Relaxed structures from a DFT study of these cases:
- W on Ga's site with added H near the interface of amorphous Al2O3 on amorphous InGaZnO4
- W on Ga's site near the interface of amorphous Al2O3 on amorphous InGaZnO4

They can include metastable forms and reference structures, such as a clean host or a free molecule. Learned potentials proposed many of the starting structures, and made any amorphous part.

A periodic cell (Al52Ga19HIn20O158WZn20, charge +3, net moment 1 μB), relaxed in r2SCAN:
271
Lattice="11 0 0 0 11 0 0 0 25.6374" pbc="T T T"
Ga 8.292 3.733 0.333
O 7.567 9.444 0.277
O 0.258 9.901 0.262
Zn 6.986 0.253 0.532
In 2.565 3.913 0.52
Zn 3.526 0.546 0.563
O 5.662 7.25 0.83
Ga 5.677 5.299 1.054
O 8.96 5.304 1.132
In 9.414 9.023 1.091
O 5.865 3.181 1.175
In 10.936 6.097 1.151
In 3.482 7.443 1.157
O 1.34 7.703 1.201
O 3.835 5.344 1.382
O 3.359 9.801 1.462
O 3.132 2.146 1.631
O 9.075 2.611 1.614
Zn 10.985 2.857 1.669
O 0.452 0.932 1.779
Zn 1.489 9.649 1.817
O 0.932 4.444 2.222
O 5.978 0.215 2.312
Ga 5.869 2.058 2.549
O 8.884 10.498 2.542
O 9.754 7.489 2.61
O 6.365 5.485 2.845
Zn 8.504 5.783 2.986
Ga 10.449 0.227 3.128
In 4.475 9.915 3.189
O 4.067 7.792 3.276
Ga 2.942 1.911 3.415
Zn 8.9 2.795 3.513
O 0.538 9.679 3.568
O 7.184 2.002 3.861
O 4.677 2.552 3.905
Zn 4.97 4.567 3.911
O 1.217 6.654 3.941
Ga 1.413 4.771 3.993
Ga 10.91 7.92 3.995
In 6.01 7.255 4.06
In 7.445 10.812 4.125
O 3.134 0.224 4.15
O 1.717 2.84 4.346
O 9.37 4.476 4.258
O 10.105 1.38 4.529
O 3.24 5.047 4.621
O 5.965 9.341 4.554
Zn 2.967 7.058 4.758
O 7.883 6.801 4.873
Zn 1.796 10.228 5.002
O 8.8 9.858 5.438
Ga 5.939 2.32 5.492
O 6.171 4.183 5.497
Zn 0.252 2.678 5.672
O 0.869 4.608 5.905
In 8.197 4.87 5.885
O 4.979 6.719 5.897
O 10.756 7.955 5.871
O 2.515 8.665 6
O 7.061 0.943 6.1
In 2.894 3.855 6.365
In 9.634 0.42 6.47
In 8.579 8.068 6.461
O 4.386 2.224 6.611
O 0.631 10.497 6.591
Zn 0.05 6.085 6.682
In 4.695 8.48 6.821
Zn 3.055 0.831 7.147
O 1.702 2.256 7.202
O 9.953 2.407 7.188
Zn 5.633 5.272 7.221
O 9.231 6.203 7.313
O 4.487 10.459 7.318
W 0.998 8.782 7.437
O 6.876 8.675 7.628
O 7.473 4.197 7.743
O 1.534 7.021 7.732
In 6.637 10.822 7.803
O 4.073 4.387 8.031
O 8.708 0.2 8.392
O 10.422 8.674 8.429
In 8.242 2.458 8.562
Ga 4.583 2.621 8.569
H 0.607 0.349 8.678
O 6.21 1.762 8.725
O 2.002 9.541 8.716
In 0.426 2.94 8.799
O 4.264 8.252 8.948
Zn 8.397 5.435 8.987
O 6.144 6.049 9.043
O 3.505 0.95 9.213
Ga 4.112 10.106 9.236
O 0.455 0.788 9.533
Zn 2.489 7.175 9.462
O 9.613 3.755 9.67
In 6.413 8.055 9.709
O 5.926 10.225 9.857
O 1.72 3.954 10.027
Ga 10.149 7.793 10.124
Ga 5.03 5.18 10.239
O 8.449 7.018 10.192
In 9.543 0.088 10.386
O 4.671 3.35 10.378
O 0.685 6.89 10.453
Zn 2.164 0.246 10.572
Zn 6.189 1.205 10.623
O 8.09 1.614 10.603
O 3.548 6.25 10.693
Ga 2.987 3.183 11.18
O 9.883 9.256 11.24
O 3.128 9.789 11.502
In 9.242 2.927 11.741
In 1.094 5.266 11.697
O 2.321 1.641 11.826
O 5.845 5.84 11.834
Zn 7.785 6.332 12.042
Ga 4.469 7.06 12.108
O 5.736 8.481 12.09
O 10.224 0.946 12.19
O 5.289 1.141 12.263
O 0.111 3.487 12.429
Zn 4.923 10.275 12.368
O 8.364 4.606 12.525
O 2.861 4.388 12.553
Ga 0.879 1.405 12.906
Ga 9.843 8.997 13.098
Ga 2.276 9.196 13.149
O 8.311 7.873 13.195
O 3.286 7.534 13.353
O 0.567 8.313 13.383
O 0.251 5.657 13.601
Ga 6.121 1.879 13.691
O 7.98 2.145 13.723
O 1.496 10.83 13.747
Ga 6.699 8.517 13.815
O 5.964 3.712 13.91
Zn 4.149 4.301 13.886
Al 7.76 4.097 14.101
O 6.319 10.279 14.103
Al 10.952 4.003 14.204
O 0.386 2.177 14.49
Al 0.576 7.016 14.604
O 9.521 10.018 14.589
In 9.406 1.1 14.92
O 9.346 3.844 15.033
O 7.435 5.662 15.014
O 3.09 9.326 14.985
O 5.716 7.689 15.232
O 4.138 5.789 15.272
Al 3.614 7.605 15.252
O 5.427 1.478 15.406
Al 1.911 10.534 15.491
O 3.213 3.447 15.587
O 1.976 6.785 15.582
O 10.202 7.312 15.652
Al 6.244 10.948 15.738
O 0.823 4.254 15.836
Al 5.815 5.83 15.827
Al 2.485 5.081 16.015
Al 8.636 6.542 16.049
Al 1.216 2.488 16.136
Al 9.819 9.053 16.137
O 2.211 1.069 16.248
O 7.884 0.349 16.309
O 8.153 8.299 16.333
O 0.48 9.775 16.307
Al 4.649 2.781 16.391
O 10.437 1.941 16.71
O 5.715 4.195 16.715
Al 9.562 3.552 16.837
O 5.522 9.786 16.818
Al 6.508 8.275 16.974
O 8.845 5.209 17.243
O 3.886 7.731 17.243
O 7.93 2.874 17.383
O 6.596 6.45 17.401
Al 7.162 4.449 17.691
O 2.744 10.266 17.694
O 2.478 5.258 17.783
Al 7.849 1.192 17.872
O 4.269 2.024 17.912
Al 4.164 9.358 17.855
O 1.521 2.666 18.021
Al 1.005 9.677 18.014
Al 2.622 1.119 18.124
Al 2.694 6.924 18.313
O 10.14 9.169 18.431
O 10.285 3.601 18.545
O 1.349 8.033 18.505
O 6.413 0.564 18.658
Al 10.834 1.846 18.678
Al 1.142 4.372 18.666
O 6.725 8.556 18.744
O 0.846 0.269 18.81
O 9.268 0.881 18.854
O 0.105 5.825 18.851
Al 9.436 5.148 19.236
Al 7.181 6.859 19.215
Al 10.691 7.519 19.239
O 8.93 6.928 19.344
O 7.42 4.853 19.387
Al 5.08 1.591 19.478
O 4.517 9.392 19.647
Al 9.444 10.316 19.642
Al 6.34 10.019 19.823
O 3.314 0.974 19.872
O 3.407 6.783 19.929
O 1.862 4.29 20.346
O 0.434 1.961 20.441
O 5.907 6.464 20.404
O 5.959 2.873 20.458
O 7.966 10.193 20.519
Al 0.947 0.229 20.702
Al 6.119 4.692 20.833
Al 4.788 7.825 20.762
O 5.534 0.424 20.892
O 9.756 4.786 20.946
O 2.075 9.807 20.86
Al 3.739 10.566 20.928
O 0.112 7.537 20.97
Al 2.918 5.533 21.077
O 10.439 10.35 21.053
Al 1.272 3.042 21.483
O 6.139 8.852 21.493
O 4.348 4.646 21.68
Al 6.577 1.718 21.826
Al 0.019 5.856 21.818
Al 1.652 8.213 21.782
O 3.574 8.193 22.06
Al 7.568 9.646 22.149
O 8.255 2.385 22.25
O 1.774 6.303 22.177
O 7.176 4.899 22.331
Al 8.876 4.246 22.403
O 0.953 0.508 22.512
O 2.667 2.496 22.509
O 0.376 3.982 22.647
O 3.836 10.954 22.751
Al 4.114 3.414 22.939
Al 10.587 10.252 22.856
O 6.963 0.13 23.017
O 9.033 9.094 23.002
O 5.598 2.463 23.131
O 9.75 5.982 23.097
Al 2.429 0.876 23.279
O 0.749 8.883 23.288
Al 6.572 5.771 23.75
Al 4.098 7.89 23.695
Al 5.322 10.807 23.715
O 5.01 6.439 23.785
Al 9.234 7.488 23.792
Al 8.711 1.751 23.855
O 9.982 0.538 24.193
O 9.303 3.562 24.235
Al 0.096 3.916 24.348
O 7.55 7.176 24.267
O 5.315 9.123 24.293
O 4.043 3.477 24.715
O 2.776 7.998 24.822
O 2.097 0.528 24.931
Al 5.701 2.643 25.012
Al 1.013 8.39 25.021
O 6.688 4.62 25.139
O 5.201 0.808 25.202
O 7.502 1.959 25.164
O 1.004 5.123 25.236
O 10.254 7.646 25.248
Al 6.495 8.215 25.264
O 0.565 2.564 25.385
Al 0.409 0.728 25.505

A periodic cell (Al52Ga19HIn20O158WZn20, charge +2), relaxed in r2SCAN:
271
Lattice="11 0 0 0 11 0 0 0 25.6374" pbc="T T T"
Ga 8.31 3.734 0.32
O 7.571 9.445 0.266
O 0.276 9.905 0.267
In 2.583 3.917 0.497
Zn 6.936 0.225 0.629
Zn 3.539 0.506 0.646
O 5.701 7.204 0.749
Ga 5.696 5.284 1.052
O 8.973 5.32 1.109
In 10.946 6.119 1.128
In 3.548 7.468 1.133
In 9.419 9.049 1.065
O 5.854 3.178 1.174
O 1.38 7.698 1.176
O 3.849 5.346 1.352
O 9.094 2.651 1.624
O 3.323 9.828 1.639
O 3.131 2.159 1.66
Zn 0.001 2.896 1.675
O 0.423 0.962 1.775
Zn 1.451 9.618 1.85
O 0.931 4.502 2.213
O 5.841 0.194 2.389
Ga 5.758 2.049 2.546
O 8.825 10.543 2.502
O 9.731 7.523 2.58
O 6.405 5.503 2.837
Zn 8.514 5.783 2.97
Ga 10.386 0.281 3.111
O 4.223 7.71 3.168
Ga 2.883 2 3.45
Zn 8.83 2.846 3.51
In 4.248 9.868 3.507
O 0.454 9.726 3.558
O 7.129 2.013 3.813
O 4.633 2.637 3.917
Zn 4.996 4.636 3.938
O 1.161 6.736 3.931
Ga 1.398 4.87 3.988
Ga 10.818 7.979 4.014
In 6.074 7.271 4.104
In 7.36 10.842 4.084
O 2.979 0.388 4.314
O 1.655 2.981 4.331
O 9.362 4.504 4.277
O 10.072 1.458 4.495
O 3.247 5.144 4.611
Zn 2.979 7.12 4.606
O 5.946 9.359 4.633
O 7.953 6.865 4.886
Zn 1.649 10.217 5.072
O 3.03 8.89 5.391
O 8.695 9.973 5.45
Ga 5.93 2.41 5.483
O 6.237 4.238 5.481
Zn 0.208 2.807 5.652
In 8.235 4.935 5.943
O 10.675 8.079 5.873
O 0.89 4.772 5.952
O 5.128 6.778 5.979
O 7.096 1.094 6.113
In 9.461 0.624 6.438
In 2.87 3.963 6.375
In 8.566 8.168 6.496
O 0.377 10.558 6.531
O 4.37 2.35 6.594
Zn 0.106 6.318 6.625
In 4.69 8.607 6.745
Zn 3.037 0.915 7.009
O 1.644 2.348 7.134
O 9.802 2.659 7.071
O 4.622 10.626 7.238
Zn 5.65 5.42 7.332
O 9.284 6.279 7.334
O 1.602 7.574 7.565
O 6.876 8.765 7.671
W 0.768 9.169 7.746
O 7.397 4.415 7.824
In 6.66 10.935 7.806
O 4.035 4.517 8.021
O 2.187 10.304 8.244
O 8.636 0.385 8.396
O 10.101 8.834 8.48
In 8.18 2.599 8.583
Ga 4.575 2.777 8.557
O 6.199 1.912 8.731
In 0.322 3.007 8.739
O 4.127 8.469 8.913
Zn 8.498 5.532 9.026
Ga 4.111 10.336 9.086
O 3.597 1.195 9.195
O 5.892 6.217 9.198
O 0.09 1.035 9.458
Zn 2.297 7.538 9.502
H 1.088 8.997 9.48
O 9.544 3.882 9.641
In 6.318 8.2 9.709
O 5.875 10.372 9.845
Zn 1.854 0.68 9.918
O 1.744 3.854 9.98
O 8.284 7.096 10.21
Ga 9.983 7.851 10.179
Ga 4.737 5.328 10.31
O 0.447 6.802 10.323
O 4.62 3.473 10.385
In 9.521 0.212 10.483
Zn 6.138 1.333 10.626
O 8.058 1.706 10.654
O 3.233 6.431 10.702
Ga 2.967 3.023 11.191
O 9.81 9.331 11.284
O 2.251 1.398 11.642
In 1.194 5.281 11.595
In 9.204 3.042 11.735
O 3.328 9.373 11.719
O 5.452 5.961 11.985
Zn 7.498 6.368 12.015
Ga 4.216 7.528 11.951
O 5.863 8.521 11.974
O 5.202 1.237 12.254
O 0.046 3.597 12.297
O 8.171 4.666 12.443
Zn 4.936 10.347 12.395
O 10.137 0.985 12.477
O 2.864 4.258 12.521
Ga 0.942 1.274 12.922
Ga 9.812 8.951 13.123
O 8.281 7.828 13.202
Ga 2.271 9.123 13.269
Zn 4.388 4.906 13.429
O 0.543 8.271 13.389
O 3.252 7.381 13.468
O 0.53 5.618 13.605
Ga 5.978 2.029 13.691
O 7.847 2.199 13.711
Ga 6.675 8.495 13.797
O 1.521 10.763 13.828
O 5.915 3.84 13.965
Al 0.082 3.992 14.113
Al 7.759 4.106 14.072
O 6.225 10.245 14.063
O 0.84 2.382 14.347
Al 0.63 6.984 14.63
O 9.522 9.996 14.591
In 9.337 1.109 14.793
O 9.426 3.804 14.852
O 7.465 5.628 15.033
O 3.117 9.264 15.051
O 5.728 7.647 15.221
O 4.14 5.721 15.307
Al 3.641 7.54 15.304
O 5.345 1.49 15.376
O 10.202 7.278 15.604
Al 1.944 10.472 15.577
O 1.979 6.784 15.697
Al 6.183 10.959 15.687
O 3.073 3.408 15.776
Al 5.83 5.747 15.836
O 0.688 4.267 15.983
Al 1.407 2.515 16.07
Al 2.464 5.062 16.053
Al 8.639 6.53 16.062
Al 9.84 9.022 16.095
O 7.834 0.339 16.214
O 2.265 1.005 16.286
O 8.181 8.295 16.335
O 0.496 9.698 16.338
Al 4.598 2.792 16.402
O 10.518 1.885 16.503
Al 9.786 3.578 16.683
O 5.744 4.143 16.756
O 5.53 9.774 16.802
Al 6.524 8.258 16.946
O 8.062 2.83 17.246
O 8.927 5.166 17.188
O 3.949 7.681 17.276
O 6.663 6.429 17.365
Al 7.271 4.349 17.628
O 2.751 10.191 17.711
Al 7.898 1.169 17.78
O 2.513 5.222 17.826
O 4.301 1.972 17.92
Al 4.195 9.32 17.86
O 1.543 2.599 18.034
Al 2.648 1.069 18.133
Al 1.011 9.61 18.051
Al 2.731 6.885 18.329
O 10.328 3.537 18.489
O 1.377 7.972 18.544
O 10.18 9.117 18.494
O 6.481 0.554 18.645
Al 10.884 1.801 18.632
Al 1.169 4.316 18.656
O 6.75 8.527 18.722
O 0.872 0.219 18.82
O 9.319 0.829 18.762
O 0.133 5.766 18.889
Al 9.466 5.073 19.208
Al 7.21 6.812 19.16
O 7.466 4.774 19.333
O 8.953 6.861 19.318
Al 10.707 7.463 19.258
Al 5.122 1.547 19.467
O 4.556 9.358 19.648
Al 9.48 10.305 19.639
Al 6.383 9.993 19.799
O 3.345 0.924 19.881
O 3.454 6.748 19.942
O 1.891 4.245 20.349
O 0.451 1.927 20.434
O 5.954 6.414 20.365
O 5.993 2.828 20.462
O 7.999 10.182 20.514
Al 0.975 0.206 20.706
Al 6.162 4.647 20.798
Al 4.838 7.782 20.754
O 5.572 0.379 20.883
O 9.772 4.732 20.936
O 2.09 9.775 20.864
Al 3.767 10.516 20.936
O 0.116 7.502 20.992
Al 2.951 5.488 21.069
O 10.455 10.354 21.068
Al 1.296 3.001 21.479
O 6.192 8.8 21.483
O 4.385 4.602 21.664
Al 6.604 1.676 21.821
Al 0.048 5.806 21.803
Al 1.674 8.181 21.776
O 3.61 8.195 22.042
Al 7.599 9.622 22.14
O 1.809 6.275 22.164
O 8.276 2.349 22.26
O 7.201 4.861 22.314
Al 8.895 4.199 22.393
O 0.99 0.486 22.525
O 2.692 2.465 22.511
O 0.404 3.953 22.639
O 3.869 10.933 22.761
Al 4.146 3.377 22.925
Al 10.616 10.241 22.862
O 6.995 0.105 23.02
O 9.065 9.079 23.001
O 5.616 2.404 23.137
O 9.787 5.945 23.095
Al 2.464 0.853 23.3
O 0.78 8.866 23.288
Al 6.596 5.749 23.727
O 5.038 6.43 23.72
Al 4.139 7.891 23.673
Al 5.353 10.809 23.733
Al 9.276 7.464 23.77
Al 8.711 1.714 23.874
O 10.01 0.529 24.204
O 9.32 3.535 24.236
O 7.587 7.154 24.234
Al 0.111 3.915 24.339
O 5.355 9.115 24.278
O 4.066 3.461 24.7
O 2.83 8.041 24.819
O 2.135 0.521 24.962
Al 5.718 2.624 25.02
Al 1.05 8.396 25.021
O 6.705 4.596 25.122
O 5.204 0.785 25.238
O 7.51 1.932 25.19
O 1.018 5.13 25.215
O 10.277 7.654 25.237
Al 6.54 8.197 25.23
O 0.603 2.576 25.387
Al 0.437 0.739 25.517

A periodic cell (Al52Ga19HIn20O158WZn20, charge +4), relaxed in r2SCAN:
271
Lattice="11 0 0 0 11 0 0 0 25.6374" pbc="T T T"
Ga 8.293 3.726 0.331
O 7.558 9.438 0.293
O 0.25 9.898 0.271
Zn 6.976 0.249 0.518
In 2.569 3.908 0.521
Zn 3.522 0.542 0.552
O 5.659 7.255 0.85
Ga 5.678 5.303 1.055
O 8.961 5.294 1.143
In 10.932 6.092 1.149
In 9.408 9.018 1.091
O 5.867 3.183 1.185
In 3.477 7.435 1.158
O 1.336 7.697 1.217
O 3.836 5.336 1.403
O 3.358 9.8 1.464
O 3.134 2.138 1.635
O 9.074 2.602 1.621
Zn 10.984 2.853 1.663
O 0.458 0.93 1.788
Zn 1.488 9.649 1.815
O 0.924 4.438 2.241
O 5.985 0.215 2.32
Ga 5.874 2.055 2.551
O 9.745 7.484 2.62
O 8.888 10.487 2.559
O 6.361 5.492 2.857
Zn 8.498 5.782 2.986
Ga 10.451 0.225 3.13
In 4.48 9.911 3.18
O 4.059 7.79 3.287
Ga 2.945 1.897 3.414
Zn 8.898 2.796 3.511
O 0.54 9.677 3.574
O 7.184 1.999 3.876
O 4.679 2.545 3.91
Zn 4.958 4.559 3.892
Ga 1.415 4.765 4.002
O 1.211 6.647 3.974
Ga 10.909 7.919 3.993
In 5.995 7.256 4.068
In 7.445 10.81 4.123
O 3.141 0.213 4.155
O 9.349 4.475 4.269
O 1.741 2.83 4.372
O 10.104 1.375 4.537
O 5.973 9.341 4.538
O 3.241 5.042 4.632
Zn 2.966 7.055 4.77
O 7.859 6.804 4.894
Zn 1.798 10.224 5.002
Ga 5.934 2.313 5.495
O 6.152 4.182 5.503
O 8.786 9.855 5.45
Zn 0.253 2.66 5.675
O 0.862 4.588 5.916
In 8.177 4.873 5.887
O 4.957 6.738 5.909
O 10.743 7.958 5.871
O 2.51 8.665 6.012
O 7.053 0.935 6.112
In 2.894 3.814 6.348
In 9.624 0.414 6.472
In 8.574 8.067 6.471
O 4.385 2.195 6.617
O 0.624 10.496 6.59
Zn 0.048 6.088 6.657
In 4.668 8.469 6.875
Zn 3.063 0.806 7.197
O 1.704 2.235 7.218
O 9.956 2.391 7.194
Zn 5.609 5.265 7.206
O 9.228 6.197 7.305
W 0.991 8.785 7.439
O 4.476 10.435 7.378
O 6.876 8.667 7.642
O 7.478 4.18 7.739
O 1.519 7.019 7.734
In 6.611 10.813 7.815
O 4.062 4.369 8.017
O 8.698 0.19 8.388
O 10.41 8.674 8.43
In 8.243 2.448 8.563
Ga 4.581 2.61 8.575
H 0.618 0.362 8.652
O 6.212 1.759 8.731
O 1.996 9.539 8.711
In 0.426 2.946 8.799
Zn 8.39 5.433 8.978
O 6.147 6.047 9.009
O 4.263 8.231 8.986
O 3.521 0.953 9.233
Ga 4.094 10.073 9.359
O 0.453 0.793 9.508
Zn 2.471 7.117 9.455
O 9.615 3.749 9.665
In 6.414 8.041 9.727
O 5.95 10.208 9.869
O 1.712 3.968 10.023
Ga 10.142 7.796 10.125
Ga 5.044 5.178 10.216
O 8.44 7.021 10.18
In 9.549 0.081 10.37
O 4.675 3.358 10.37
O 0.667 6.875 10.448
Zn 2.148 0.304 10.568
Zn 6.198 1.203 10.626
O 8.099 1.607 10.594
O 3.561 6.234 10.681
Ga 2.992 3.216 11.179
O 9.874 9.257 11.235
O 3.182 9.828 11.414
In 1.077 5.267 11.712
O 2.333 1.675 11.833
In 9.246 2.91 11.752
O 5.876 5.854 11.79
O 10.251 0.945 12.148
Zn 7.811 6.334 12.053
Ga 4.487 7.049 12.095
O 5.758 8.473 12.072
O 5.3 1.147 12.259
O 0.117 3.483 12.438
Zn 4.968 10.276 12.393
O 2.865 4.421 12.549
O 8.383 4.606 12.516
Ga 0.884 1.421 12.903
Ga 9.858 9.01 13.104
Ga 2.297 9.203 13.123
O 8.329 7.879 13.185
O 3.3 7.559 13.319
O 0.583 8.319 13.363
O 0.217 5.667 13.6
Ga 6.132 1.896 13.682
O 7.995 2.146 13.702
O 1.53 10.836 13.708
Ga 6.72 8.511 13.822
O 5.978 3.728 13.882
Zn 4.151 4.294 13.891
Al 7.768 4.111 14.095
O 6.322 10.274 14.092
Al 10.944 4.006 14.21
O 0.355 2.156 14.491
Al 0.574 7.027 14.597
O 9.529 10.023 14.597
In 9.397 1.1 14.934
O 9.341 3.844 15.04
O 7.444 5.681 14.997
O 3.108 9.336 14.959
Al 3.622 7.614 15.245
O 5.721 7.697 15.221
O 4.149 5.805 15.253
O 5.437 1.486 15.391
Al 1.928 10.544 15.47
O 3.244 3.462 15.564
O 1.986 6.786 15.552
O 10.211 7.323 15.659
Al 6.242 10.951 15.729
O 0.843 4.245 15.81
Al 5.823 5.84 15.817
Al 2.497 5.083 16
Al 8.642 6.551 16.048
Al 1.186 2.478 16.14
O 2.215 1.083 16.229
Al 9.83 9.06 16.168
O 7.878 0.356 16.308
O 8.153 8.306 16.321
O 0.502 9.783 16.285
Al 4.661 2.788 16.384
O 10.427 1.946 16.717
O 5.726 4.204 16.696
Al 9.544 3.551 16.848
O 5.525 9.789 16.81
Al 6.514 8.282 16.974
O 8.84 5.213 17.24
O 3.881 7.741 17.233
O 7.919 2.878 17.394
O 6.596 6.457 17.395
Al 7.157 4.46 17.695
O 2.755 10.281 17.679
O 2.476 5.265 17.768
Al 7.843 1.194 17.876
O 4.275 2.036 17.904
Al 4.17 9.365 17.854
O 1.518 2.669 18.014
Al 1.021 9.689 17.994
Al 2.629 1.131 18.114
Al 2.694 6.929 18.307
O 10.131 9.176 18.383
O 10.283 3.606 18.546
O 1.35 8.044 18.495
O 6.407 0.565 18.659
Al 10.831 1.849 18.685
Al 1.146 4.378 18.662
O 6.724 8.562 18.742
O 0.847 0.271 18.802
O 0.108 5.831 18.839
O 9.265 0.882 18.852
Al 9.437 5.157 19.233
Al 7.182 6.867 19.217
Al 10.696 7.524 19.225
O 8.933 6.94 19.334
O 7.419 4.867 19.389
Al 5.08 1.6 19.476
O 4.517 9.398 19.646
Al 9.443 10.31 19.627
Al 6.339 10.025 19.825
O 3.318 0.982 19.864
O 3.403 6.788 19.925
O 1.862 4.292 20.343
O 0.435 1.959 20.439
O 5.906 6.474 20.408
O 5.958 2.883 20.458
O 7.969 10.19 20.515
Al 0.946 0.225 20.695
Al 6.118 4.702 20.837
Al 4.785 7.832 20.762
O 5.536 0.434 20.895
O 9.755 4.798 20.943
O 2.083 9.811 20.861
Al 3.742 10.579 20.924
O 0.115 7.543 20.958
O 10.443 10.336 21.037
Al 2.915 5.538 21.076
Al 1.269 3.045 21.481
O 6.133 8.863 21.497
O 4.346 4.657 21.69
Al 6.577 1.728 21.824
Al 0.015 5.867 21.812
Al 1.654 8.214 21.778
O 3.571 8.183 22.065
Al 7.569 9.65 22.147
O 1.768 6.303 22.176
O 8.256 2.392 22.251
O 7.178 4.903 22.336
Al 8.881 4.249 22.402
O 0.944 0.504 22.508
O 2.661 2.497 22.513
O 0.364 3.975 22.646
O 3.834 10.957 22.749
Al 10.585 10.247 22.846
Al 4.11 3.416 22.94
O 6.969 0.135 23.022
O 9.032 9.094 23.002
O 5.597 2.468 23.135
O 9.752 5.985 23.099
Al 2.422 0.873 23.274
O 0.745 8.88 23.288
Al 4.094 7.892 23.701
Al 5.322 10.809 23.71
Al 6.574 5.772 23.755
O 5.014 6.447 23.82
Al 9.233 7.489 23.793
Al 8.706 1.747 23.853
O 9.979 0.535 24.195
O 9.302 3.561 24.246
Al 0.096 3.91 24.348
O 7.553 7.176 24.279
O 5.309 9.129 24.3
O 4.043 3.479 24.72
O 2.77 7.996 24.831
O 2.09 0.518 24.928
Al 5.701 2.646 25.013
Al 1.008 8.39 25.02
O 6.688 4.622 25.148
O 5.201 0.809 25.203
O 7.5 1.961 25.169
O 1.005 5.114 25.246
O 10.252 7.643 25.255
Al 6.486 8.21 25.267
O 0.567 2.559 25.391
Al 0.403 0.723 25.5
